Relaxed structures from a DFT study of a C vacancy near the interface of SiO2 on 4H-SiC(11-20)

They can include metastable forms and reference structures, such as a clean host or a free molecule. Learned potentials proposed many of the starting structures, and made any amorphous part.

A periodic cell (C79H4O57Si106, charge -3, net moment 1 μB), relaxed in r2SCAN:
246
Lattice="10.6618 0 0 0 10.0772 0 0.455 0.5969 26.1351" pbc="T T T"
C 8.14 2.109 0.517
C 2.833 2.085 0.605
C 4.584 7.104 0.648
Si 1.052 7.776 0.615
C 6.522 9.511 0.58
Si 2.843 0.203 0.732
Si 8.246 0.193 0.668
Si 4.593 5.207 0.72
Si 6.386 7.623 0.663
Si 1.027 2.625 0.763
Si 6.361 2.721 0.774
C 0.921 4.512 0.755
C 6.352 4.595 0.813
Si 9.91 5.332 0.821
C 9.968 7.16 0.763
O 1.241 9.698 1.09
Si 5.522 0.154 2.149
Si 3.722 2.692 2.202
Si 9.037 2.719 2.154
C 3.685 4.583 2.226
Si 1.902 5.231 2.233
C 1.926 7.138 2.211
C 7.272 7.105 2.228
Si 3.7 7.737 2.241
Si 9.056 7.748 2.232
C 3.75 9.634 2.208
C 9.096 9.643 2.213
C 0.152 2.05 2.26
C 5.491 2.044 2.25
C 9.03 4.592 2.289
Si 7.262 5.219 2.316
Si 0.179 0.196 2.358
C 2.825 2.061 3.739
C 8.161 2.073 3.716
C 6.405 9.615 3.72
Si 2.848 0.153 3.778
Si 8.187 0.185 3.756
Si 1.048 2.703 3.794
Si 6.38 2.681 3.779
C 1.043 4.59 3.787
C 6.358 4.571 3.809
Si 4.585 5.212 3.781
Si 9.925 5.216 3.811
C 4.605 7.104 3.757
C 9.93 7.116 3.784
Si 1.062 7.734 3.776
Si 6.381 7.731 3.762
C 1.067 9.618 3.825
Si 0.159 0.173 5.335
Si 5.502 0.163 5.292
C 0.16 2.067 5.318
C 5.492 2.056 5.297
Si 3.713 2.681 5.299
Si 9.045 2.688 5.29
C 3.705 4.572 5.311
C 9.036 4.575 5.329
Si 1.933 5.209 5.329
Si 7.257 5.207 5.335
C 1.935 7.099 5.315
C 7.263 7.1 5.298
Si 3.709 7.731 5.296
Si 9.042 7.729 5.32
C 3.73 9.617 5.31
C 9.045 9.616 5.305
C 2.82 2.057 6.829
C 8.153 2.054 6.824
Si 6.373 2.675 6.844
C 4.599 7.095 6.832
C 9.933 7.094 6.849
Si 6.378 7.72 6.842
C 6.38 9.605 6.83
Si 8.154 10.232 6.846
Si 2.831 0.163 6.855
Si 1.045 2.682 6.867
C 1.044 4.57 6.86
C 6.372 4.566 6.856
Si 4.596 5.199 6.858
Si 9.929 5.201 6.866
Si 1.048 7.72 6.859
C 1.049 9.609 6.864
C 5.483 2.046 8.358
C 0.154 2.053 8.399
Si 3.705 2.669 8.387
Si 9.038 2.671 8.385
C 3.707 4.561 8.387
C 9.039 4.561 8.387
Si 1.933 5.194 8.407
Si 7.261 5.193 8.397
C 1.937 7.09 8.387
C 7.268 7.087 8.371
Si 3.714 7.714 8.381
Si 9.043 7.715 8.388
C 3.708 9.6 8.387
C 9.043 9.603 8.38
Si 0.158 10.235 8.408
Si 5.485 10.23 8.379
C 2.814 2.044 9.907
C 8.145 2.042 9.907
Si 6.361 2.661 9.913
C 1.043 4.559 9.938
C 6.371 4.552 9.916
Si 4.594 5.181 9.941
Si 9.929 5.184 9.93
C 4.605 7.079 9.898
C 9.94 7.08 9.915
Si 1.051 7.714 9.935
Si 6.382 7.705 9.917
C 1.04 9.604 9.939
C 6.37 9.591 9.91
Si 2.821 10.232 9.947
Si 8.145 10.225 9.922
Si 1.043 2.667 9.964
C 5.475 2.04 11.405
C 7.297 7.054 11.428
Si 3.719 7.705 11.439
C 9.039 9.589 11.447
C 10.805 2.06 11.516
Si 3.69 2.643 11.494
Si 9.028 2.652 11.466
C 3.701 4.539 11.463
C 9.037 4.543 11.452
Si 1.939 5.184 11.488
Si 7.253 5.159 11.47
C 1.94 7.085 11.46
Si 9.061 7.704 11.459
C 3.7 9.59 11.481
Si 5.471 10.232 11.469
Si 10.814 10.243 11.488
C 4.658 7.005 12.889
Si 6.399 7.68 12.944
C 8.101 1.998 12.97
C 2.81 2.052 12.985
Si 6.303 2.596 13.03
C 6.361 4.512 12.999
C 1.066 4.597 13.045
Si 4.582 5.122 13.029
Si 9.938 5.186 12.977
C 9.957 7.077 13.004
Si 1.08 7.734 13.015
C 6.356 9.54 12.963
C 1.026 9.608 13.02
Si 8.099 10.18 12.981
Si 1.106 2.69 13.094
Si 2.813 10.283 13.051
C 5.435 1.889 14.383
Si 8.957 2.672 14.442
Si 3.859 7.652 14.385
C 9.006 4.556 14.49
Si 7.213 5.185 14.524
C 7.255 7.064 14.509
C 2.063 7.186 14.533
Si 9.007 7.647 14.524
C 3.754 9.476 14.507
C 9.003 9.505 14.471
Si 5.493 10.226 14.534
Si 10.712 10.189 14.511
C 10.72 2.008 14.587
C 3.687 4.57 14.612
Si 1.977 5.302 14.577
Si 3.822 2.57 14.895
H 8.495 9.893 15.361
H 2.722 1.774 15.48
O 4.773 7.203 15.712
O 0.941 5.031 15.815
O 6.229 9.409 15.811
O 6.336 4.796 15.855
Si 9.997 5.271 15.904
O 9.687 6.883 15.863
Si 6.296 7.786 15.935
O 3.116 9.38 15.866
O 0.594 9.461 15.874
O 8.462 2.287 15.989
O 0.347 2.396 16.005
Si 1.797 8.377 15.956
Si 4.736 4.537 16.169
O 4.378 3.02 16.524
Si 9.698 2.774 16.934
O 9.601 4.392 17.232
O 6.924 7.439 17.415
O 1.61 7.59 17.366
O 4.367 5.299 17.591
O 9.72 2.055 18.361
Si 1.654 7.876 18.941
Si 7.103 8.129 18.865
Si 4.497 4.576 19.014
O 8.523 8.921 18.963
O 5.803 9.067 19.084
O 3.18 8.295 19.229
O 3.807 3.149 19.288
O 0.521 8.974 19.325
O 6.063 4.396 19.376
O 3.905 0.602 19.584
Si 4.379 9.174 19.82
Si 9.304 2.148 19.906
O 1.385 6.579 19.892
Si 9.738 9.247 19.996
O 7.757 2.536 20.097
O 3.799 5.555 20.092
O 7.125 7.121 20.124
Si 3.31 1.937 20.189
O 1.696 2.028 20.242
O 9.598 0.691 20.505
Si 6.856 3.756 20.62
O 10.155 3.233 20.753
Si 2.432 5.831 20.885
Si 0.992 3.029 21.302
O 7.705 4.93 21.317
O 1.728 4.471 21.406
O 9.644 8.405 21.366
O 4.545 8.746 21.378
Si 7.087 6.397 21.562
O 3.704 1.941 21.766
O 5.851 3.278 21.77
O 5.566 6.419 22.133
O 2.921 6.762 22.135
Si 4.366 7.484 22.38
Si 4.997 2.261 22.655
O 7.987 7.05 22.721
O 1.038 2.32 22.769
Si 8.926 8.352 22.811
O 5.866 0.947 22.964
O 7.992 9.628 23.122
Si 7.165 0.693 23.897
O 8.057 2.047 23.933
O 4.479 8.045 23.89
O 10.035 8.161 23.948
O 4.553 2.911 24.052
O 10.068 3.74 24.068
Si 0.886 3.108 24.171
O 2.243 4.011 24.346
O 7.614 4.564 24.426
Si 8.658 3.305 24.769
Si 3.655 3.669 25.144
Si 10.484 8.91 25.336
Si 3.989 8.359 25.39
O 6.495 10.433 25.355
O 4.334 5.099 25.533
Si 7.789 5.787 25.514
O 7.463 7.401 25.458
O 9.469 10.215 25.511
O 0.834 2.367 25.614
O 2.541 7.664 25.642
O 3.704 9.986 25.559
H 6.052 2.874 25.741
O 9.39 5.597 25.698
H 1.869 5.523 26.009

A periodic cell (C79H4O57Si106, charge -3, net moment 1 μB), relaxed in r2SCAN:
246
Lattice="10.6618 0 0 0 10.0772 0 0.455 0.5969 26.1351" pbc="T T T"
C 2.82 2.086 0.625
C 8.157 2.077 0.575
C 4.596 7.13 0.601
Si 2.827 0.213 0.725
C 0.862 4.51 0.711
Si 4.617 5.207 0.679
Si 9.796 5.288 0.697
Si 6.404 7.765 0.741
C 6.461 9.635 0.678
Si 8.223 0.206 0.756
Si 1.014 2.614 0.752
Si 6.357 2.73 0.782
C 6.331 4.569 0.789
C 9.999 7.184 0.754
Si 1.065 7.748 0.82
O 1.162 9.536 0.993
Si 5.473 0.215 2.186
Si 3.714 2.712 2.214
Si 9.028 2.718 2.165
C 3.661 4.6 2.207
Si 1.872 5.188 2.223
Si 3.718 7.735 2.241
C 3.705 9.635 2.212
C 0.149 2.03 2.256
C 5.469 2.076 2.29
C 9.01 4.601 2.254
Si 7.225 5.203 2.254
C 1.941 7.087 2.272
C 7.26 7.106 2.264
Si 9.04 7.745 2.29
C 9.068 9.624 2.276
Si 0.14 0.176 2.37
C 8.149 2.082 3.734
C 6.377 9.625 3.736
Si 2.829 0.157 3.784
Si 8.164 0.193 3.792
C 2.815 2.064 3.752
Si 1.037 2.688 3.797
Si 6.364 2.703 3.795
C 1.021 4.573 3.784
C 6.347 4.588 3.804
Si 4.571 5.21 3.77
Si 9.905 5.204 3.791
C 4.599 7.109 3.763
C 9.932 7.103 3.803
Si 1.062 7.723 3.818
Si 6.375 7.735 3.785
C 1.059 9.604 3.82
Si 0.143 0.172 5.334
Si 5.487 0.173 5.306
C 0.148 2.063 5.324
C 5.482 2.064 5.316
Si 3.703 2.685 5.307
Si 9.032 2.69 5.3
C 3.693 4.575 5.31
C 9.023 4.577 5.322
Si 1.92 5.2 5.329
Si 7.242 5.211 5.329
C 1.931 7.092 5.338
C 7.256 7.106 5.317
Si 3.701 7.733 5.304
Si 9.032 7.728 5.338
C 3.714 9.62 5.316
C 9.032 9.615 5.326
C 2.81 2.06 6.838
C 8.143 2.057 6.837
C 4.592 7.099 6.837
C 6.368 9.61 6.84
Si 2.819 0.167 6.862
Si 8.144 0.159 6.862
Si 1.035 2.682 6.872
Si 6.364 2.682 6.856
C 1.032 4.569 6.862
C 6.363 4.572 6.859
Si 4.587 5.203 6.858
Si 9.918 5.201 6.863
C 9.927 7.095 6.858
Si 1.04 7.722 6.873
Si 6.37 7.725 6.855
C 1.039 9.611 6.867
C 5.474 2.052 8.368
C 10.806 2.057 8.406
Si 3.696 2.674 8.394
Si 9.03 2.676 8.393
C 3.699 4.566 8.389
C 9.03 4.566 8.388
Si 1.924 5.197 8.409
Si 7.253 5.198 8.4
C 1.931 7.094 8.396
C 7.262 7.092 8.38
Si 3.707 7.719 8.387
Si 9.036 7.719 8.397
C 3.7 9.605 8.393
C 9.035 9.606 8.39
Si 0.15 10.239 8.414
Si 5.476 10.236 8.389
C 2.806 2.05 9.913
C 8.137 2.048 9.914
Si 6.353 2.668 9.92
C 1.036 4.564 9.94
C 6.365 4.559 9.92
Si 4.588 5.187 9.944
Si 9.923 5.189 9.932
C 4.599 7.085 9.902
C 9.935 7.085 9.921
Si 1.045 7.72 9.942
Si 6.376 7.712 9.924
C 1.034 9.609 9.944
C 6.364 9.598 9.916
Si 8.138 10.231 9.931
Si 1.036 2.672 9.97
Si 2.813 10.238 9.952
C 5.468 2.048 11.41
C 7.293 7.062 11.432
Si 3.714 7.711 11.444
C 10.797 2.067 11.52
Si 3.684 2.651 11.498
Si 9.021 2.659 11.47
C 3.695 4.546 11.466
C 9.031 4.55 11.453
Si 1.934 5.191 11.491
Si 7.247 5.167 11.473
C 1.936 7.091 11.464
Si 9.056 7.711 11.464
C 3.695 9.597 11.484
C 9.033 9.597 11.453
Si 5.465 10.241 11.474
Si 10.807 10.25 11.493
C 4.655 7.013 12.892
Si 6.395 7.689 12.947
C 8.094 2.007 12.972
C 2.803 2.06 12.987
Si 6.297 2.606 13.033
C 6.356 4.521 13.001
C 1.061 4.605 13.047
Si 4.578 5.13 13.033
Si 9.933 5.195 12.978
C 9.954 7.085 13.006
Si 1.077 7.742 13.018
C 6.351 9.549 12.964
C 1.022 9.616 13.023
Si 8.094 10.189 12.986
Si 1.1 2.697 13.097
Si 2.807 10.291 13.053
C 5.428 1.9 14.383
Si 8.951 2.682 14.441
Si 3.86 7.661 14.389
C 9.002 4.567 14.49
Si 7.209 5.196 14.527
C 7.253 7.075 14.508
C 2.063 7.194 14.53
Si 9.005 7.657 14.526
C 3.751 9.486 14.504
C 8.999 9.515 14.474
Si 5.487 10.239 14.533
Si 10.708 10.197 14.516
C 10.714 2.017 14.59
C 3.683 4.578 14.615
Si 1.974 5.311 14.579
Si 3.816 2.578 14.899
H 8.49 9.901 15.365
H 2.714 1.785 15.484
O 4.776 7.219 15.718
O 0.936 5.041 15.816
O 6.226 9.428 15.807
O 6.332 4.806 15.857
Si 9.993 5.283 15.905
O 9.686 6.895 15.863
Si 6.3 7.807 15.933
O 3.113 9.392 15.861
O 0.591 9.463 15.877
O 8.451 2.3 15.985
O 0.338 2.409 16.006
Si 1.799 8.383 15.953
Si 4.733 4.543 16.173
O 4.376 3.025 16.526
Si 9.687 2.789 16.932
O 9.593 4.407 17.231
O 6.96 7.482 17.399
O 1.636 7.581 17.352
O 4.362 5.295 17.598
O 9.702 2.069 18.353
Si 1.729 7.871 18.924
Si 7.154 8.132 18.866
Si 4.513 4.546 19.009
O 8.601 8.873 19.018
O 5.881 9.104 19.114
O 3.272 8.262 19.175
O 3.801 3.135 19.308
O 6.083 4.324 19.323
O 0.616 8.994 19.304
O 3.91 0.589 19.549
Si 4.428 9.178 19.804
Si 9.316 2.154 19.906
O 1.45 6.579 19.877
Si 9.844 9.261 20
O 7.761 2.485 20.134
O 3.858 5.533 20.108
O 7.12 7.052 20.054
Si 3.327 1.908 20.205
O 1.714 2.008 20.26
O 9.659 0.705 20.485
Si 6.843 3.715 20.603
O 10.174 3.251 20.731
Si 2.48 5.818 20.88
Si 1.005 3.029 21.293
O 7.686 4.887 21.293
O 1.758 4.464 21.395
O 9.857 8.488 21.414
O 4.547 8.774 21.372
Si 7.119 6.375 21.517
O 5.803 3.283 21.738
O 3.739 1.856 21.781
O 5.624 6.493 22.136
O 2.961 6.751 22.126
Si 4.388 7.507 22.373
O 8.171 6.997 22.537
Si 5.022 2.249 22.669
O 1.03 2.317 22.758
Si 9.002 8.333 22.764
O 5.969 0.996 22.992
O 7.939 9.497 23.112
Si 7.237 0.628 23.927
O 4.398 8.088 23.88
O 8.358 1.786 23.979
O 10.012 8.172 24.02
O 4.553 2.892 24.06
Si 0.91 3.073 24.176
O 10.11 3.734 24.164
O 2.252 3.985 24.343
O 7.548 4.117 24.458
Si 8.744 3.123 24.83
Si 3.659 3.655 25.147
Si 7.478 5.68 25.107
Si 3.966 8.45 25.377
O 6.523 10.47 25.395
O 4.275 5.105 25.537
Si 9.495 8.512 25.514
O 3.776 10.088 25.533
O 0.881 2.296 25.609
O 9.207 5.688 25.617
O 2.398 7.981 25.629
O 7.925 8.086 25.654
O 9.502 10.146 25.662
H 6.008 2.772 25.828
H 1.84 5.5 25.972

A periodic cell (C79H4O57Si106, charge -4), relaxed in r2SCAN:
246
Lattice="10.6618 0 0 0 10.0772 0 0.455 0.5969 26.1351" pbc="T T T"
C 8.134 2.128 0.522
Si 1.311 7.97 0.54
C 2.784 2 0.608
C 6.49 9.531 0.606
Si 8.215 0.212 0.695
Si 4.587 5.196 0.724
C 4.606 7.087 0.663
C 10.117 7.274 0.735
Si 6.38 7.637 0.676
Si 2.597 9.942 0.729
Si 1.027 2.612 0.792
Si 6.356 2.732 0.776
C 0.947 4.52 0.761
C 6.364 4.605 0.821
Si 9.982 5.409 0.798
Si 5.461 0.149 2.149
Si 0.288 0.23 2.239
C 5.474 2.041 2.245
Si 3.683 2.641 2.167
Si 9.047 2.762 2.152
C 3.691 4.55 2.232
C 7.318 7.131 2.22
Si 3.701 7.714 2.235
Si 9.12 7.804 2.208
C 3.712 9.599 2.247
C 9.102 9.689 2.218
C 0.121 2.119 2.304
C 9.052 4.65 2.269
Si 1.917 5.226 2.251
Si 7.281 5.247 2.308
C 1.965 7.086 2.282
Si 8.182 0.201 3.734
C 2.812 2.057 3.748
C 8.15 2.097 3.717
C 6.396 9.623 3.716
Si 2.832 0.158 3.767
Si 1.033 2.71 3.802
Si 6.368 2.684 3.768
C 1.047 4.588 3.812
C 6.37 4.575 3.804
Si 4.591 5.199 3.77
Si 9.941 5.232 3.801
C 4.634 7.092 3.768
C 9.949 7.13 3.778
Si 1.079 7.732 3.768
Si 6.402 7.738 3.751
C 1.068 9.615 3.838
Si 0.169 0.167 5.327
Si 5.497 0.162 5.276
C 0.154 2.063 5.334
C 5.487 2.058 5.3
Si 3.704 2.678 5.288
Si 9.044 2.695 5.284
C 3.711 4.568 5.316
C 9.043 4.584 5.327
Si 1.94 5.215 5.327
Si 7.265 5.209 5.326
C 1.95 7.105 5.335
C 7.281 7.105 5.301
Si 3.728 7.72 5.301
Si 9.057 7.738 5.302
C 3.727 9.61 5.317
C 9.044 9.628 5.299
Si 8.158 0.165 6.835
C 2.82 2.055 6.835
C 8.152 2.061 6.829
Si 6.372 2.677 6.837
C 4.612 7.092 6.842
C 9.942 7.102 6.847
Si 6.387 7.72 6.835
C 6.383 9.608 6.826
Si 2.829 0.158 6.851
Si 1.044 2.682 6.866
C 1.049 4.572 6.868
C 6.377 4.568 6.856
Si 4.601 5.197 6.852
Si 9.936 5.205 6.857
Si 1.06 7.725 6.86
C 1.048 9.612 6.878
C 5.484 2.047 8.359
C 0.154 2.055 8.409
Si 3.704 2.668 8.383
Si 9.04 2.674 8.382
C 3.712 4.561 8.39
C 9.043 4.565 8.387
Si 1.937 5.195 8.406
Si 7.266 5.194 8.391
C 1.944 7.092 8.399
C 7.276 7.089 8.372
Si 3.721 7.714 8.38
Si 9.052 7.717 8.383
C 3.713 9.601 8.392
C 9.044 9.605 8.378
Si 0.162 10.237 8.406
Si 5.49 10.23 8.374
C 2.816 2.045 9.911
C 8.147 2.044 9.909
Si 6.362 2.662 9.908
C 1.047 4.56 9.942
C 6.376 4.553 9.916
Si 4.598 5.18 9.938
Si 9.933 5.185 9.927
C 4.61 7.08 9.902
C 9.945 7.082 9.917
Si 1.056 7.715 9.937
Si 6.388 7.705 9.912
C 1.043 9.605 9.945
C 6.374 9.592 9.909
Si 2.824 10.233 9.945
Si 8.148 10.226 9.917
Si 1.045 2.668 9.964
C 5.477 2.041 11.404
C 7.301 7.055 11.428
Si 3.723 7.704 11.439
C 9.041 9.59 11.446
C 10.807 2.06 11.521
Si 3.692 2.643 11.492
Si 9.03 2.652 11.465
C 3.704 4.539 11.465
C 9.04 4.543 11.452
Si 1.942 5.184 11.488
Si 7.256 5.159 11.467
C 1.944 7.085 11.466
Si 9.065 7.704 11.456
C 3.703 9.59 11.483
Si 5.474 10.232 11.465
Si 10.817 10.243 11.489
C 4.66 7.005 12.891
Si 6.401 7.679 12.941
C 8.103 1.998 12.971
C 2.812 2.053 12.987
Si 6.305 2.595 13.026
C 6.363 4.512 12.998
C 1.068 4.597 13.047
Si 4.584 5.121 13.029
Si 9.94 5.186 12.975
C 9.959 7.076 13.004
Si 1.083 7.733 13.017
C 6.359 9.539 12.96
C 1.028 9.607 13.022
Si 8.101 10.179 12.979
Si 1.107 2.689 13.094
Si 2.815 10.282 13.05
C 5.435 1.886 14.376
Si 8.959 2.671 14.442
Si 3.859 7.65 14.385
C 9.007 4.555 14.489
Si 7.213 5.183 14.523
C 7.256 7.062 14.506
C 2.064 7.184 14.536
Si 9.008 7.645 14.523
C 3.753 9.474 14.507
C 9.005 9.504 14.47
Si 5.493 10.225 14.529
Si 10.714 10.188 14.512
C 10.722 2.007 14.589
C 3.688 4.567 14.612
Si 1.979 5.3 14.578
Si 3.819 2.564 14.886
H 8.495 9.891 15.36
H 2.721 1.77 15.477
O 4.773 7.202 15.711
O 0.941 5.029 15.815
O 6.231 9.408 15.805
O 6.335 4.792 15.853
Si 9.997 5.268 15.904
O 9.688 6.88 15.862
Si 6.296 7.785 15.929
O 3.118 9.377 15.867
O 0.596 9.459 15.875
O 8.463 2.286 15.989
O 0.347 2.394 16.007
Si 1.799 8.373 15.963
Si 4.736 4.526 16.171
O 4.381 3.006 16.515
Si 9.699 2.77 16.939
O 9.601 4.39 17.231
O 6.925 7.437 17.402
O 1.605 7.585 17.369
O 4.358 5.28 17.59
O 9.723 2.05 18.361
Si 1.635 7.866 18.95
Si 7.083 8.123 18.858
Si 4.472 4.553 19.018
O 8.498 8.925 18.96
O 5.775 9.049 19.069
O 3.157 8.292 19.237
O 3.789 3.121 19.284
O 0.492 8.959 19.314
O 6.039 4.378 19.376
O 3.891 0.589 19.609
Si 4.364 9.159 19.837
Si 9.297 2.14 19.909
O 1.359 6.57 19.896
Si 9.715 9.234 19.999
O 7.746 2.526 20.071
O 3.754 5.535 20.073
O 7.11 7.091 20.089
Si 3.296 1.926 20.217
O 1.682 2.02 20.267
O 9.586 0.68 20.5
Si 6.841 3.735 20.617
O 10.141 3.223 20.756
Si 2.406 5.821 20.896
Si 0.972 3.015 21.333
O 7.7 4.914 21.296
O 1.7 4.464 21.416
O 9.615 8.384 21.359
O 4.55 8.716 21.38
Si 7.05 6.37 21.531
O 3.694 1.94 21.786
O 5.842 3.253 21.761
O 5.521 6.353 22.06
O 2.906 6.758 22.13
Si 4.367 7.45 22.39
Si 4.992 2.252 22.682
O 7.902 7.069 22.691
O 0.998 2.307 22.791
Si 8.865 8.349 22.795
O 5.875 0.948 22.973
O 7.981 9.658 23.08
Si 7.18 0.712 23.912
O 8.06 2.08 23.91
O 4.573 7.978 23.886
O 9.929 8.115 23.959
O 4.566 2.923 24.06
O 10.068 3.771 24.075
Si 0.871 3.095 24.206
O 2.245 3.964 24.351
O 7.638 4.601 24.436
Si 8.661 3.323 24.772
Si 3.639 3.606 25.189
Si 10.309 8.891 25.335
O 1.116 9.484 25.26
Si 4.037 8.381 25.374
O 6.537 10.478 25.372
Si 7.807 5.815 25.533
O 7.477 7.431 25.468
O 3.933 10.028 25.47
O 9.292 10.172 25.49
O 4.34 5.04 25.563
O 2.637 7.571 25.604
O 0.761 2.388 25.656
H 6.055 2.902 25.733
O 9.414 5.681 25.708
H 1.932 5.541 26.04

A periodic cell (C79H4O57Si106, charge -4), relaxed in r2SCAN:
246
Lattice="10.6618 0 0 0 10.0772 0 0.455 0.5969 26.1351" pbc="T T T"
Si 1.426 7.46 0.388
C 8.17 2.11 0.51
C 2.853 2.109 0.61
C 6.576 9.519 0.587
Si 2.826 0.194 0.703
Si 8.305 0.185 0.664
Si 4.611 5.236 0.719
C 4.645 7.109 0.664
C 10.101 7.183 0.746
Si 6.415 7.626 0.668
Si 1.045 2.61 0.79
Si 6.387 2.724 0.769
C 0.943 4.475 0.781
C 6.377 4.596 0.817
Si 9.969 5.349 0.811
O 1.239 9.92 1.078
Si 5.537 0.153 2.158
C 5.512 2.046 2.246
Si 3.739 2.699 2.191
Si 9.066 2.738 2.151
C 3.723 4.579 2.231
Si 1.938 5.223 2.244
C 1.99 7.087 2.24
C 7.335 7.113 2.224
Si 3.714 7.751 2.197
Si 9.138 7.763 2.211
C 3.766 9.65 2.208
C 9.142 9.658 2.223
Si 0.228 0.219 2.329
C 0.152 2.073 2.296
C 9.061 4.613 2.285
Si 7.295 5.232 2.311
Si 8.212 0.179 3.746
C 2.84 2.067 3.74
C 8.176 2.078 3.718
Si 1.111 7.724 3.74
Si 6.425 7.728 3.748
C 6.436 9.614 3.717
Si 2.878 0.165 3.761
Si 1.062 2.701 3.805
Si 6.398 2.683 3.774
C 1.069 4.571 3.806
C 6.389 4.573 3.808
Si 4.614 5.22 3.771
Si 9.966 5.221 3.801
C 4.649 7.112 3.752
C 9.98 7.117 3.776
C 1.095 9.619 3.816
Si 0.188 0.165 5.327
Si 5.524 0.161 5.272
C 0.175 2.057 5.331
C 5.509 2.054 5.297
Si 3.73 2.683 5.288
Si 9.066 2.688 5.287
C 3.733 4.573 5.311
C 9.065 4.576 5.325
Si 1.959 5.208 5.322
Si 7.288 5.205 5.327
C 1.97 7.096 5.309
C 7.302 7.099 5.298
Si 3.744 7.722 5.285
Si 9.078 7.729 5.299
C 3.753 9.609 5.301
C 9.073 9.617 5.302
Si 8.181 0.155 6.834
C 2.84 2.052 6.828
C 8.171 2.053 6.826
Si 6.393 2.673 6.837
Si 4.62 5.197 6.849
C 4.631 7.092 6.831
C 9.963 7.093 6.843
Si 1.082 7.715 6.844
Si 6.409 7.716 6.831
C 6.404 9.604 6.822
Si 2.854 10.231 6.841
Si 1.062 2.678 6.864
C 1.069 4.566 6.863
C 6.397 4.564 6.854
Si 9.956 5.198 6.856
C 1.075 9.604 6.861
C 0.172 2.049 8.403
C 5.502 2.043 8.356
Si 3.723 2.665 8.379
Si 9.058 2.669 8.378
C 3.73 4.557 8.385
C 9.062 4.559 8.385
Si 1.956 5.19 8.4
Si 7.284 5.19 8.39
C 1.962 7.087 8.386
C 7.294 7.084 8.369
Si 3.74 7.711 8.369
Si 9.07 7.711 8.377
C 3.733 9.598 8.382
C 9.065 9.599 8.375
Si 0.18 10.231 8.396
Si 5.509 10.227 8.369
C 2.832 2.041 9.905
C 8.163 2.039 9.905
Si 6.378 2.658 9.906
C 6.392 4.549 9.915
C 1.063 4.555 9.938
Si 4.614 5.176 9.935
Si 9.949 5.18 9.925
C 4.626 7.076 9.895
C 9.962 7.077 9.914
Si 1.073 7.71 9.927
Si 6.404 7.701 9.91
C 1.061 9.599 9.934
C 6.391 9.587 9.905
Si 2.842 10.229 9.936
Si 8.166 10.22 9.913
Si 1.061 2.663 9.96
C 5.492 2.036 11.402
C 7.315 7.051 11.428
Si 3.738 7.7 11.431
C 9.057 9.586 11.442
C 10.822 2.056 11.516
Si 3.707 2.639 11.487
Si 9.045 2.647 11.461
C 3.718 4.535 11.461
C 9.055 4.539 11.45
Si 1.956 5.18 11.483
Si 7.27 5.155 11.467
C 1.958 7.081 11.459
Si 9.079 7.7 11.453
C 3.718 9.585 11.475
Si 5.489 10.227 11.46
Si 10.832 10.239 11.48
C 4.673 7.001 12.885
Si 6.414 7.676 12.942
C 2.826 2.049 12.982
C 8.116 1.994 12.968
Si 6.318 2.591 13.026
C 6.375 4.508 12.999
C 1.08 4.593 13.043
Si 4.596 5.117 13.026
Si 9.951 5.182 12.974
C 9.97 7.072 13.004
Si 1.094 7.73 13.011
C 6.372 9.536 12.958
C 1.042 9.604 13.015
Si 8.115 10.175 12.975
Si 2.828 10.279 13.042
Si 1.121 2.686 13.091
C 5.45 1.883 14.38
Si 8.97 2.668 14.44
Si 3.867 7.647 14.375
C 9.016 4.553 14.489
Si 7.22 5.18 14.528
C 7.264 7.06 14.514
C 2.074 7.182 14.532
Si 9.018 7.642 14.523
C 3.767 9.472 14.498
C 9.017 9.501 14.467
Si 5.507 10.221 14.528
Si 10.726 10.186 14.505
C 10.734 2.005 14.588
C 3.697 4.564 14.608
Si 1.989 5.298 14.574
Si 3.834 2.562 14.888
H 8.507 9.89 15.355
H 2.734 1.768 15.475
O 4.772 7.197 15.703
O 0.952 5.027 15.813
O 6.237 9.402 15.807
O 6.337 4.796 15.859
Si 10.008 5.266 15.902
O 9.697 6.878 15.864
Si 6.292 7.779 15.937
O 3.13 9.38 15.857
O 0.607 9.459 15.869
O 8.473 2.283 15.987
O 0.357 2.388 16.009
Si 1.812 8.376 15.957
Si 4.735 4.53 16.172
O 4.388 3.01 16.521
Si 9.707 2.767 16.938
O 9.613 4.388 17.23
O 6.87 7.423 17.43
O 1.621 7.601 17.369
O 4.325 5.291 17.581
O 9.719 2.053 18.366
Si 1.564 7.874 18.949
Si 6.981 8.1 18.894
Si 4.439 4.587 19.02
O 8.389 8.907 19.009
O 5.67 9.017 19.095
O 3.745 3.165 19.315
O 3.045 8.356 19.33
O 0.382 8.933 19.279
O 6.008 4.406 19.362
O 3.901 0.628 19.636
Si 9.27 2.147 19.907
O 1.302 6.551 19.86
Si 4.289 9.179 19.904
Si 9.632 9.224 20.009
O 7.732 2.581 20.056
O 3.736 5.588 20.075
O 6.965 7.087 20.143
Si 3.272 1.951 20.234
O 1.656 2.011 20.261
O 9.517 0.677 20.496
Si 6.8 3.766 20.608
O 10.117 3.213 20.774
Si 2.361 5.839 20.874
Si 0.956 3.017 21.324
O 1.686 4.463 21.386
O 7.583 4.951 21.359
O 9.574 8.378 21.374
O 4.46 8.758 21.46
Si 6.917 6.402 21.603
O 5.787 3.234 21.714
O 3.645 1.949 21.815
O 2.793 6.783 22.122
O 5.413 6.433 22.212
Si 4.213 7.511 22.491
Si 4.962 2.263 22.679
O 7.822 7.104 22.716
O 1.022 2.322 22.787
Si 8.828 8.346 22.812
O 5.857 0.968 22.985
O 7.987 9.684 23.094
Si 7.174 0.737 23.901
O 8.081 2.082 23.912
O 4.219 8.033 24.003
O 9.877 8.064 23.969
O 4.579 2.964 24.057
O 10.086 3.775 24.054
Si 0.899 3.131 24.186
O 2.264 4.021 24.333
O 7.638 4.59 24.425
Si 8.685 3.332 24.766
O 1.298 9.028 25.129
Si 3.666 3.692 25.166
Si 10.396 8.77 25.339
O 6.576 10.469 25.369
O 4.361 5.116 25.536
Si 7.817 5.797 25.529
O 7.509 7.413 25.465
O 3.902 10.185 25.486
O 9.535 10.167 25.525
O 0.825 2.404 25.625
Si 3.871 8.481 25.567
H 6.076 2.887 25.734
O 9.417 5.596 25.712
H 1.917 5.486 26.05
